Relaxed structures: I4/mcm Ta5Si3(101) on I4/mmm TiGa3(101)

1 cell of Ta5Si3(101) on 3 of TiGa3(101), with [11-1] along [1-3-1]; the film is strained by +0.8% and −4.6% in the plane and +1.5% along its normal. The learned potential PET-MAD placed the film on the substrate, for up to three pairs of terminations. DFT then relaxed up to 6 Å on each side of the interface, with the rest of the substrate held and the rest of the film rigid, and the same atoms of each slab alone.

The interface (36 Ga, 18 Si, 30 Ta and 12 Ti atoms), relaxed in r2SCAN+rVV10:
96
Lattice="5.6261 4.7411 0 -5.6261 4.7411 0 0 0 40.32" pbc="T T F"
Ga -1.874 3.679 6.932
Ga 1.876 3.679 6.932
Ga 0.001 8.42 6.932
Ga -0.002 2.075 7.574
Ga -1.877 6.816 7.574
Ga 1.873 6.816 7.574
Ti -3.752 4.996 8.465
Ti -0.001 4.996 8.465
Ti 3.749 4.996 8.465
Ga -1.876 2.988 9.441
Ga 1.875 2.988 9.441
Ga 0 7.729 9.441
Ga 0.002 0.995 10.219
Ga -1.873 5.736 10.219
Ga 1.878 5.736 10.219
Ga -3.752 3.771 11.087
Ga -0.001 3.771 11.087
Ga 3.75 3.771 11.087
Ti -1.875 1.774 11.942
Ti 1.875 1.774 11.942
Ti 0 6.515 11.942
Ga -1.875 4.515 12.804
Ga 1.875 4.515 12.804
Ga 0 9.256 12.804
Ga 0 2.516 13.665
Ga -1.875 7.257 13.665
Ga 1.875 7.257 13.665
Ga -3.74 5.264 14.497
Ga 0.025 5.271 14.533
Ga 3.726 5.286 14.489
Ti -1.855 3.276 15.418
Ti 1.865 3.27 15.373
Ti -0.005 8.011 15.415
Ga -0.034 1.248 16.196
Ga -1.864 6.008 16.232
Ga 1.904 6.035 16.3
Ga -3.726 4.126 17.107
Ga 3.72 4.151 17.083
Ga 0.035 3.973 17.193
Ga 1.771 1.925 17.853
Ga 0.007 6.806 17.896
Ga -1.749 1.999 18.083
Ti -1.692 4.795 19.049
Ti 1.806 4.934 18.957
Ti 5.55 4.758 19.083
Ga -2.171 7.605 19.301
Ga -3.583 3.051 19.402
Ga 0.475 2.745 19.848
Ta -0.059 6.931 20.58
Ta -1.798 1.778 20.934
Si -2.381 6.072 21.55
Ta 2.691 3.851 21.614
Ta -0.449 4.405 21.633
Si 5.216 4.493 21.732
Ta -3.522 3.818 21.992
Si 1.678 6.05 22.415
Ta 0.876 1.821 22.596
Ta -0.534 7.141 23.368
Si -1.361 2.89 23.594
Ta 3.833 5.162 23.957
Ta 0.673 4.423 24.065
Si -4.896 4.48 24.106
Ta -2.333 5.159 24.276
Si 2.746 2.9 24.47
Ta 2.004 7.113 24.92
Ta 0.603 1.809 25.577
Si -0.165 6.019 25.981
Ta -0.67 8.499 26.242
Si -3.757 4.454 26.382
Ta 1.869 4.451 26.384
Ta -1.22 3.757 26.529
Si 3.913 6.027 26.782
Ta -2.483 6.545 27.18
Ta 1.763 7.102 27.888
Si 0.996 2.881 28.288
Ta -5.127 5.149 28.535
Ta 3.049 4.443 28.674
Si -2.578 4.454 28.66
Ta -0.046 5.156 28.821
Si -0.547 7.624 29.069
Ta -1.342 2.331 29.441
Ta -2.688 6.529 30.177
Si 2.113 5.975 30.543
Ta -3.954 3.716 30.746
Si -1.401 4.433 30.948
Ta 4.198 4.422 30.998
Ta 1.099 3.698 31.076
Si 0.582 1.237 31.278
Ta -0.18 6.574 31.843
Ta -1.577 2.271 32.41
Ta -2.936 5.22 32.858
Si 3.325 2.936 32.996
Ta 2.106 5.173 33.181
Si -0.384 4.408 33.279
Ta 5.382 4.564 33.304
Si 1.71 7.682 33.468

The strained slab of I4/mcm Ta5Si3(101) alone (18 Si and 30 Ta atoms), relaxed in r2SCAN+rVV10:
48
Lattice="5.6261 4.7411 0 -5.6261 4.7411 0 0 0 25.92" pbc="T T F"
Ta -0.185 6.964 6.533
Ta -1.687 1.826 7.108
Si -2.426 6.034 7.322
Ta -0.521 4.341 7.535
Si 5.304 4.5 7.463
Ta 2.778 3.799 7.643
Ta -3.471 3.776 7.976
Si 1.623 6.007 8.119
Ta 0.878 1.819 8.508
Ta -0.51 7.126 9.199
Si -1.308 2.897 9.585
Ta 3.86 5.147 9.817
Ta 0.707 4.447 9.927
Si -4.89 4.464 10.011
Ta -2.353 5.161 10.187
Si 2.765 2.898 10.361
Ta 2.022 7.092 10.808
Ta 0.62 1.803 11.491
Si -0.149 6 11.874
Ta -0.658 8.477 12.133
Si -3.745 4.432 12.274
Ta 1.881 4.43 12.276
Ta -1.208 3.736 12.42
Si 3.925 6.006 12.673
Ta -2.471 6.524 13.071
Ta 1.775 7.081 13.779
Si 1.008 2.859 14.18
Ta -5.115 5.128 14.427
Si -2.566 4.433 14.551
Ta 3.061 4.421 14.565
Ta -0.034 5.135 14.712
Si -0.535 7.602 14.961
Ta -1.33 2.309 15.333
Ta -2.676 6.508 16.068
Si 2.125 5.953 16.434
Ta -3.941 3.694 16.638
Si -1.389 4.411 16.839
Ta 4.21 4.401 16.89
Ta 1.111 3.677 16.967
Si 0.594 1.216 17.17
Ta -0.168 6.553 17.734
Ta -1.564 2.25 18.302
Ta -2.924 5.199 18.75
Si 3.337 2.914 18.887
Ta 2.118 5.152 19.072
Si -0.372 4.386 19.171
Ta -0.232 9.284 19.195
Si 1.722 7.66 19.36

The interface (36 Ga, 18 Si, 30 Ta and 12 Ti atoms), relaxed in r2SCAN+rVV10:
96
Lattice="5.6261 4.7411 0 -5.6261 4.7411 0 0 0 40.32" pbc="T T F"
Ga -1.874 3.679 6.922
Ga 1.876 3.679 6.922
Ga 0.001 8.42 6.922
Ga -0.002 2.075 7.564
Ga -1.877 6.816 7.564
Ga 1.873 6.816 7.564
Ti -3.752 4.996 8.455
Ti -0.001 4.996 8.455
Ti 3.749 4.996 8.455
Ga -1.876 2.988 9.43
Ga 1.875 2.988 9.43
Ga 0 7.729 9.43
Ga 0.002 0.995 10.209
Ga -1.873 5.736 10.209
Ga 1.878 5.736 10.209
Ga -3.752 3.771 11.077
Ga -0.001 3.771 11.077
Ga 3.75 3.771 11.077
Ti -1.875 1.774 11.932
Ti 1.875 1.774 11.932
Ti 0 6.515 11.932
Ga -1.875 4.515 12.794
Ga 1.875 4.515 12.794
Ga 0 9.256 12.794
Ga 0 2.516 13.655
Ga -1.875 7.257 13.655
Ga 1.875 7.257 13.655
Ga -3.757 5.275 14.496
Ga 0.009 5.263 14.524
Ga 3.754 5.287 14.492
Ti -1.887 3.275 15.418
Ti 1.882 3.277 15.383
Ti -0.002 8.004 15.369
Ga -0.012 1.266 16.231
Ga -1.881 6.004 16.218
Ga 1.901 6.004 16.255
Ga -3.789 4.076 17.103
Ga 3.788 4.07 17.089
Ga 0 4.011 17.16
Ga 1.848 1.999 17.911
Ga -0.036 6.667 17.939
Ga -1.826 2.054 18.031
Ti 1.904 4.86 18.841
Ti -1.942 4.699 18.94
Ti -0.009 0.154 18.963
Ga 1.668 7.582 19.441
Ga -1.812 7.52 19.47
Ga 0.355 2.876 19.71
Ta -1.888 1.903 20.796
Si 5.048 4.496 21.447
Ta -0.67 4.587 21.409
Si -2.593 6.192 21.392
Ta 2.447 3.95 21.465
Ta -3.678 3.939 21.803
Si 1.429 6.196 21.99
Ta 0.643 1.931 22.359
Ta -0.694 7.23 23.055
Si -1.531 3.046 23.4
Ta 3.641 5.313 23.659
Ta 0.507 4.589 23.784
Si -5.098 4.605 23.871
Ta -2.536 5.314 24.046
Si 2.559 3.048 24.196
Ta 1.796 7.24 24.659
Ta 0.415 1.946 25.333
Si -0.351 6.136 25.742
Ta -0.872 8.605 25.954
Si -3.962 4.584 26.14
Ta 1.673 4.568 26.113
Ta -1.417 3.879 26.272
Si 3.716 6.149 26.525
Ta -2.68 6.667 26.924
Ta 1.566 7.224 27.631
Si 0.799 3.003 28.032
Ta 0.302 0.53 28.279
Si -2.785 4.575 28.426
Ta 2.842 4.578 28.422
Ta -0.246 5.272 28.568
Si -0.753 7.747 28.841
Ta -1.525 2.454 29.185
Ta -2.908 6.659 29.911
Si 1.933 6.105 30.295
Ta -4.201 3.834 30.488
Si -1.637 4.549 30.664
Ta 0.85 3.84 30.843
Ta 3.983 4.536 30.794
Si 0.383 1.363 31.075
Ta -0.391 6.642 31.551
Ta -1.786 2.461 32.169
Ta -3.115 5.281 32.626
Si 3.249 2.986 32.886
Ta 1.946 5.201 32.938
Ta 5.237 4.746 33.13
Si -0.614 4.624 33.164
Si 1.467 7.732 33.189
Ta 0.771 2.554 33.476

The strained slab of I4/mcm Ta5Si3(101) alone (18 Si and 30 Ta atoms), relaxed in r2SCAN+rVV10:
48
Lattice="5.6261 4.7411 0 -5.6261 4.7411 0 0 0 25.6" pbc="T T F"
Ta -1.863 1.92 6.538
Ta -0.712 4.411 6.92
Si 5.097 4.538 6.864
Si -2.555 6.178 6.918
Ta 2.533 3.961 7.066
Ta -3.629 3.922 7.409
Si 1.38 6.174 7.398
Ta 0.66 1.948 7.879
Ta -0.701 7.263 8.499
Si -1.498 3.038 9.001
Ta 3.651 5.302 9.179
Ta 0.517 4.602 9.267
Si -5.111 4.602 9.384
Ta -2.555 5.305 9.578
Si 2.563 3.047 9.713
Ta 1.787 7.239 10.172
Ta 0.423 1.944 10.862
Si -0.362 6.122 11.232
Ta -0.871 8.587 11.476
Ta 1.668 4.558 11.627
Si -3.97 4.566 11.659
Ta -1.414 3.861 11.791
Si 3.719 6.131 12.043
Ta -2.677 6.649 12.442
Ta 1.569 7.206 13.15
Si 0.802 2.985 13.55
Ta 0.306 0.512 13.797
Si -2.782 4.557 13.944
Ta 2.845 4.56 13.941
Ta -0.243 5.254 14.086
Si -0.75 7.729 14.359
Ta -1.522 2.436 14.703
Ta -2.905 6.641 15.43
Si 1.936 6.087 15.813
Ta -4.198 3.816 16.006
Si -1.634 4.531 16.182
Ta 3.986 4.518 16.312
Ta 0.853 3.822 16.361
Si 0.386 1.345 16.593
Ta -0.388 6.624 17.07
Ta -1.783 2.443 17.688
Ta -3.112 5.263 18.144
Si 3.252 2.968 18.404
Ta 1.949 5.183 18.456
Ta 5.24 4.728 18.648
Si -0.611 4.606 18.682
Si 1.47 7.713 18.707
Ta 0.774 2.536 18.994

The interface (36 Ga, 18 Si, 30 Ta and 12 Ti atoms), relaxed in r2SCAN+rVV10:
96
Lattice="5.6261 4.7411 0 -5.6261 4.7411 0 0 0 40.32" pbc="T T F"
Ga -1.874 3.679 6.828
Ga 1.876 3.679 6.828
Ga 0.001 8.42 6.828
Ga -0.002 2.075 7.47
Ga -1.877 6.816 7.47
Ga 1.873 6.816 7.47
Ti -3.752 4.996 8.361
Ti -0.001 4.996 8.361
Ti 3.749 4.996 8.361
Ga -1.876 2.988 9.337
Ga 1.875 2.988 9.337
Ga 0 7.729 9.337
Ga 0.002 0.995 10.116
Ga -1.873 5.736 10.116
Ga 1.878 5.736 10.116
Ga -3.752 3.771 10.984
Ga -0.001 3.771 10.984
Ga 3.75 3.771 10.984
Ti -1.875 1.774 11.839
Ti 1.875 1.774 11.839
Ti 0 6.515 11.839
Ga -1.875 4.515 12.7
Ga 1.875 4.515 12.7
Ga 0 9.256 12.7
Ga 0 2.516 13.561
Ga -1.875 7.257 13.561
Ga 1.875 7.257 13.561
Ga -0.016 5.282 14.393
Ga 3.756 5.267 14.437
Ga -3.746 5.279 14.453
Ti -1.897 3.266 15.27
Ti 1.879 3.255 15.29
Ti 0.022 7.998 15.293
Ga 0.001 1.258 16.194
Ga -1.833 6.032 16.184
Ga 1.827 5.987 16.15
Ga -0.025 4.04 16.913
Ga 3.781 3.943 16.996
Ga -3.725 3.95 17.068
Ga -2.02 1.846 17.855
Ga 1.894 1.966 17.939
Ga 0.115 6.766 18.106
Ti 1.821 4.683 18.637
Ti -5.592 4.764 18.734
Ti -1.796 4.893 18.689
Ga -0.292 2.866 19.266
Ga -1.835 7.791 19.747
Ga -3.399 3.375 19.94
Ta 3.679 5.837 20.705
Ta 1.347 1.638 20.788
Ta 0.514 6.404 20.979
Si 1.798 4.136 21.111
Si -1.931 5.636 21.088
Si 0.253 8.925 21.492
Ta -0.613 3.639 21.869
Ta 3.693 3.144 22.589
Si -2.778 2.609 22.854
Ta -0.758 1.058 23.189
Ta -3.233 5.091 23.224
Si -0.69 5.786 23.276
Ta 1.839 5.111 23.485
Si 1.322 2.618 23.656
Ta 0.578 7.883 24.082
Ta -0.798 3.715 24.782
Si 4.038 4.252 25.16
Ta -2.074 6.516 25.439
Ta 0.443 1.074 25.551
Si 0.445 5.811 25.595
Ta 3.003 6.515 25.739
Si -3.134 4.235 25.977
Ta 1.722 3.717 26.375
Ta 0.342 7.901 27.083
Si -0.425 2.64 27.484
Ta -0.921 5.113 27.731
Ta -4.008 5.806 27.874
Si 1.617 5.809 27.878
Ta 4.156 5.112 28.02
Si -1.963 7.38 28.277
Ta -2.741 3.18 28.637
Ta 1.496 3.718 29.351
Si -4.887 4.265 29.762
Ta 0.223 6.531 29.978
Si 2.764 5.843 30.135
Ta -2.817 5.804 30.187
Ta -0.361 1.782 30.295
Si -0.795 4.262 30.583
Ta 4.032 3.77 30.949
Ta -3.005 3.204 31.64
Si 1.887 2.602 31.985
Ta 1.371 5.104 32.163
Ta -4.936 5.146 32.453
Ta -1.65 5.713 32.583
Si 3.799 5.913 32.749
Si 0.311 7.369 32.862
Ta -0.384 3.169 33.028
Ta 3.667 3.6 33.593

The strained slab of I4/mcm Ta5Si3(101) alone (18 Si and 30 Ta atoms), relaxed in r2SCAN+rVV10:
48
Lattice="5.6261 4.7411 0 -5.6261 4.7411 0 0 0 25.92" pbc="T T F"
Si 1.805 4.33 6.568
Si -1.797 5.761 6.706
Ta 3.775 5.962 6.684
Ta 1.34 1.835 6.777
Ta 0.746 6.558 7.13
Si 0.227 9.061 7.16
Ta -0.563 3.674 7.628
Ta 3.676 3.203 8.143
Si -2.734 2.607 8.74
Ta -3.257 5.092 8.894
Ta -0.737 1.061 9.028
Si -0.748 5.821 9.038
Ta 1.808 5.093 9.249
Si 1.359 2.609 9.444
Ta 0.547 7.91 9.852
Ta -0.795 3.722 10.558
Si 4.03 4.255 10.96
Ta -2.104 6.523 11.162
Ta 0.45 1.077 11.332
Si 0.437 5.831 11.354
Ta 2.997 6.523 11.499
Si -3.135 4.246 11.742
Ta 1.721 3.728 12.141
Ta 0.341 7.912 12.848
Si -0.426 2.651 13.249
Ta -0.922 5.124 13.496
Ta -4.009 5.817 13.64
Si 1.616 5.821 13.643
Ta 4.155 5.123 13.785
Si -1.964 7.391 14.042
Ta -2.741 3.191 14.402
Ta 1.495 3.729 15.117
Si -4.888 4.276 15.527
Ta 0.222 6.543 15.743
Si 2.763 5.854 15.901
Ta -2.818 5.815 15.953
Ta -0.362 1.793 16.06
Si -0.796 4.273 16.349
Ta 4.032 3.781 16.714
Ta -3.005 3.215 17.406
Si 1.886 2.613 17.75
Ta 1.371 5.115 17.929
Ta -4.937 5.157 18.219
Ta -1.651 5.725 18.348
Si 3.799 5.924 18.515
Si 0.311 7.381 18.627
Ta -0.385 3.18 18.794
Ta 3.666 3.611 19.358
